Relaxed structures: FrCu3S2

One point defect at a time was put into FrCu3S2: Fr vacancy; S interstitial; O interstitial. The perfect cell has 36 atoms. Its lattice was held, and the atoms relaxed.

FrCu3S2 (P-3m1), relaxed in r2SCAN+D3(BJ)-ATM:
{"group": "P-3m1", "cell": {"a": 5.298, "c": 6.797}, "sites": [["Cu", "3f", 0, 0.5, 0.5], ["Fr", "1a", 0, 0, 0], ["S", "2d", "1/3", "2/3", 0.7237]]}

FrCu3S2 (P-3m1), relaxed in HSEsol:
{"group": "P-3m1", "cell": {"a": 5.386, "c": 6.676}, "sites": [["Cu", "3f", 0, 0.5, 0.5], ["Fr", "1a", 0, 0, 0], ["S", "2d", "1/3", "2/3", 0.7225]]}

A neutral Fr vacancy in FrCu3S2 (P-3m1), 36-atom cell, relaxed in r2SCAN:
{"group": "P-31m", "cell": {"a": 9.253, "c": 13.758}, "sites": [["Cu", "6k", 0, 0.5, 0.7489], ["Cu", "12l", 0.1666, 0.3333, 0.749], ["Fr", "1b", 0, 0, 0.5], ["Fr", "2c", "1/3", "2/3", 0], ["Fr", "2d", "1/3", "2/3", 0.5], ["S", "6k", 0, 0.3329, 0.3608], ["S", "6k", 0, 0.3333, 0.858]]}

A neutral Fr vacancy in FrCu3S2 (P-3m1), 36-atom cell, relaxed in PBEsol:
{"group": "P-31m", "cell": {"a": 9.132, "c": 13.54}, "sites": [["Cu", "6k", 0, 0.4999, 0.2512], ["Cu", "12l", 0.1666, 0.3334, 0.7489], ["Fr", "1b", 0, 0, 0.5], ["Fr", "2c", "1/3", "2/3", 0], ["Fr", "2d", "1/3", "2/3", 0.5], ["S", "6k", 0, 0.3329, 0.3634], ["S", "6k", 0, 0.3334, 0.8604]]}

A neutral Fr vacancy in FrCu3S2 (P-3m1), 36-atom cell, relaxed in r2SCAN+D3(BJ)-ATM:
{"group": "P-31m", "cell": {"a": 9.177, "c": 13.595}, "sites": [["Cu", "6k", 0, 0.4995, 0.7487], ["Cu", "12l", 0.1666, 0.3332, 0.2513], ["Fr", "1b", 0, 0, 0.5], ["Fr", "2c", "1/3", "2/3", 0], ["Fr", "2d", "1/3", "2/3", 0.5], ["S", "6k", 0, 0.3324, 0.8599], ["S", "6k", 0, 0.3334, 0.363]]}

A neutral Fr vacancy in FrCu3S2 (P-3m1), 36-atom cell, relaxed in HSE06 (doubtful: the run may have ended in a false, metastable or unconverged electronic or spin state):
{"group": "P-31m", "cell": {"a": 9.585, "c": 13.552}, "sites": [["Cu", "6k", 0, 0.4989, 0.2523], ["Cu", "12l", 0.1661, 0.3331, 0.7489], ["Fr", "1b", 0, 0, 0.5], ["Fr", "2c", "1/3", "2/3", 0], ["Fr", "2d", "1/3", "2/3", 0.5], ["S", "6k", 0, 0.3314, 0.3599], ["S", "6k", 0, 0.3358, 0.8557]]}

A neutral S interstitial in FrCu3S2 (P-3m1), 36-atom cell, relaxed in r2SCAN:
{"group": "P31m", "cell": {"a": 9.253, "c": 13.758}, "sites": [["Cu", "3c", 0, 0.17, 0.2398], ["Cu", "3c", 0, 0.1726, 0.7252], ["Cu", "6d", 0.163, 0.5132, 0.7677], ["Cu", "6d", 0.1661, 0.5034, 0.2465], ["Fr", "3c", 0, 0.6743, 0.4904], ["Fr", "3c", 0, 0.6817, 0.9997], ["S", "1a", 0, 0, 0.3463], ["S", "1a", 0, 0, 0.61], ["S", "1a", 0, 0, 0.8366], ["S", "2b", "1/3", "2/3", 0.3572], ["S", "2b", "1/3", "2/3", 0.8808], ["S", "3c", 0, 0.343, 0.1347], ["S", "3c", 0, 0.3824, 0.6496]]}

A neutral S interstitial in FrCu3S2 (P-3m1), 36-atom cell, relaxed in PBEsol:
{"group": "P31m", "cell": {"a": 9.132, "c": 13.54}, "sites": [["Cu", "3c", 0, 0.1694, 0.24], ["Cu", "3c", 0, 0.1738, 0.7255], ["Cu", "6d", 0.1631, 0.5123, 0.7678], ["Cu", "6d", 0.1661, 0.503, 0.2465], ["Fr", "3c", 0, 0.6747, 0.4912], ["Fr", "3c", 0, 0.6813, 0.9994], ["S", "1a", 0, 0, 0.3494], ["S", "1a", 0, 0, 0.6089], ["S", "1a", 0, 0, 0.8383], ["S", "2b", "1/3", "2/3", 0.3596], ["S", "2b", "1/3", "2/3", 0.883], ["S", "3c", 0, 0.3426, 0.1323], ["S", "3c", 0, 0.3835, 0.6468]]}

A neutral S interstitial in FrCu3S2 (P-3m1), 36-atom cell, relaxed in r2SCAN+D3(BJ)-ATM:
{"group": "P31m", "cell": {"a": 9.177, "c": 13.595}, "sites": [["Cu", "3c", 0, 0.1702, 0.2389], ["Cu", "3c", 0, 0.1733, 0.7262], ["Cu", "6d", 0.1628, 0.5135, 0.7681], ["Cu", "6d", 0.166, 0.5036, 0.2462], ["Fr", "3c", 0, 0.6738, 0.4903], ["Fr", "3c", 0, 0.6825, 0.9999], ["S", "1a", 0, 0, 0.3471], ["S", "1a", 0, 0, 0.6096], ["S", "1a", 0, 0, 0.8389], ["S", "2b", "1/3", "2/3", 0.359], ["S", "2b", "1/3", "2/3", 0.8831], ["S", "3c", 0, 0.3441, 0.1323], ["S", "3c", 0, 0.383, 0.6479]]}

A neutral S interstitial in FrCu3S2 (P-3m1), 36-atom cell, relaxed in HSEsol:
{"group": "P31m", "cell": {"a": 9.329, "c": 13.352}, "sites": [["Cu", "3c", 0, 0.17, 0.2406], ["Cu", "3c", 0, 0.1724, 0.7231], ["Cu", "6d", 0.1632, 0.5138, 0.7687], ["Cu", "6d", 0.1662, 0.5032, 0.2464], ["Fr", "3c", 0, 0.6717, 0.4909], ["Fr", "3c", 0, 0.6802, 0.9997], ["S", "1a", 0, 0, 0.3488], ["S", "1a", 0, 0, 0.607], ["S", "1a", 0, 0, 0.8337], ["S", "2b", "1/3", "2/3", 0.3587], ["S", "2b", "1/3", "2/3", 0.8836], ["S", "3c", 0, 0.3418, 0.1333], ["S", "3c", 0, 0.3814, 0.6485]]}

A neutral S interstitial in FrCu3S2 (P-3m1), 36-atom cell, relaxed in HSE06:
{"group": "P31m", "cell": {"a": 9.585, "c": 13.552}, "sites": [["Cu", "3c", 0, 0.1687, 0.2437], ["Cu", "3c", 0, 0.169, 0.7195], ["Cu", "6d", 0.1636, 0.5158, 0.7676], ["Cu", "6d", 0.1667, 0.5014, 0.2461], ["Fr", "3c", 0, 0.6682, 0.4929], ["Fr", "3c", 0, 0.6733, 0.0011], ["S", "1a", 0, 0, 0.3498], ["S", "1a", 0, 0, 0.6038], ["S", "1a", 0, 0, 0.8294], ["S", "2b", "1/3", "2/3", 0.3548], ["S", "2b", "1/3", "2/3", 0.8805], ["S", "3c", 0, 0.3371, 0.1371], ["S", "3c", 0, 0.3785, 0.6512]]}

A neutral O interstitial in FrCu3S2 (P-3m1), 36-atom cell, spin-polarized, relaxed in r2SCAN:
{"group": "P31m", "cell": {"a": 9.253, "c": 13.758}, "sites": [["Cu", "3c", 0, 0.1667, 0.7238], ["Cu", "3c", 0, 0.1711, 0.2397], ["Cu", "6d", 0.164, 0.5077, 0.7587], ["Cu", "6d", 0.1657, 0.505, 0.2507], ["Fr", "3c", 0, 0.6816, 0.9986], ["Fr", "3c", 0, 0.695, 0.5018], ["O", "1a", 0, 0, 0.6351], ["S", "1a", 0, 0, 0.3449], ["S", "1a", 0, 0, 0.8427], ["S", "2b", "1/3", "2/3", 0.3622], ["S", "2b", "1/3", "2/3", 0.8703], ["S", "3c", 0, 0.3472, 0.1374], ["S", "3c", 0, 0.3699, 0.6416]]}

A neutral O interstitial in FrCu3S2 (P-3m1), 36-atom cell, spin-polarized, relaxed in PBEsol:
{"group": "P31m", "cell": {"a": 9.132, "c": 13.54}, "sites": [["Cu", "3c", 0, 0.168, 0.7239], ["Cu", "3c", 0, 0.1709, 0.2392], ["Cu", "6d", 0.1643, 0.5069, 0.7592], ["Cu", "6d", 0.1656, 0.5047, 0.2508], ["Fr", "3c", 0, 0.6823, 0.9977], ["Fr", "3c", 0, 0.6964, 0.503], ["O", "1a", 0, 0, 0.6331], ["S", "1a", 0, 0, 0.347], ["S", "1a", 0, 0, 0.8437], ["S", "2b", "1/3", "2/3", 0.3645], ["S", "2b", "1/3", "2/3", 0.8733], ["S", "3c", 0, 0.3477, 0.1348], ["S", "3c", 0, 0.3719, 0.6392]]}

A neutral O interstitial in FrCu3S2 (P-3m1), 36-atom cell, spin-polarized, relaxed in r2SCAN+D3(BJ)-ATM:
{"group": "P31m", "cell": {"a": 9.177, "c": 13.595}, "sites": [["Cu", "3c", 0, 0.1676, 0.7236], ["Cu", "3c", 0, 0.1718, 0.2392], ["Cu", "6d", 0.164, 0.508, 0.7587], ["Cu", "6d", 0.1656, 0.5054, 0.2512], ["Fr", "3c", 0, 0.6822, 0.9988], ["Fr", "3c", 0, 0.6962, 0.5017], ["O", "1a", 0, 0, 0.6338], ["S", "1a", 0, 0, 0.3458], ["S", "1a", 0, 0, 0.8436], ["S", "2b", "1/3", "2/3", 0.3649], ["S", "2b", "1/3", "2/3", 0.8726], ["S", "3c", 0, 0.3489, 0.1355], ["S", "3c", 0, 0.3715, 0.6394]]}
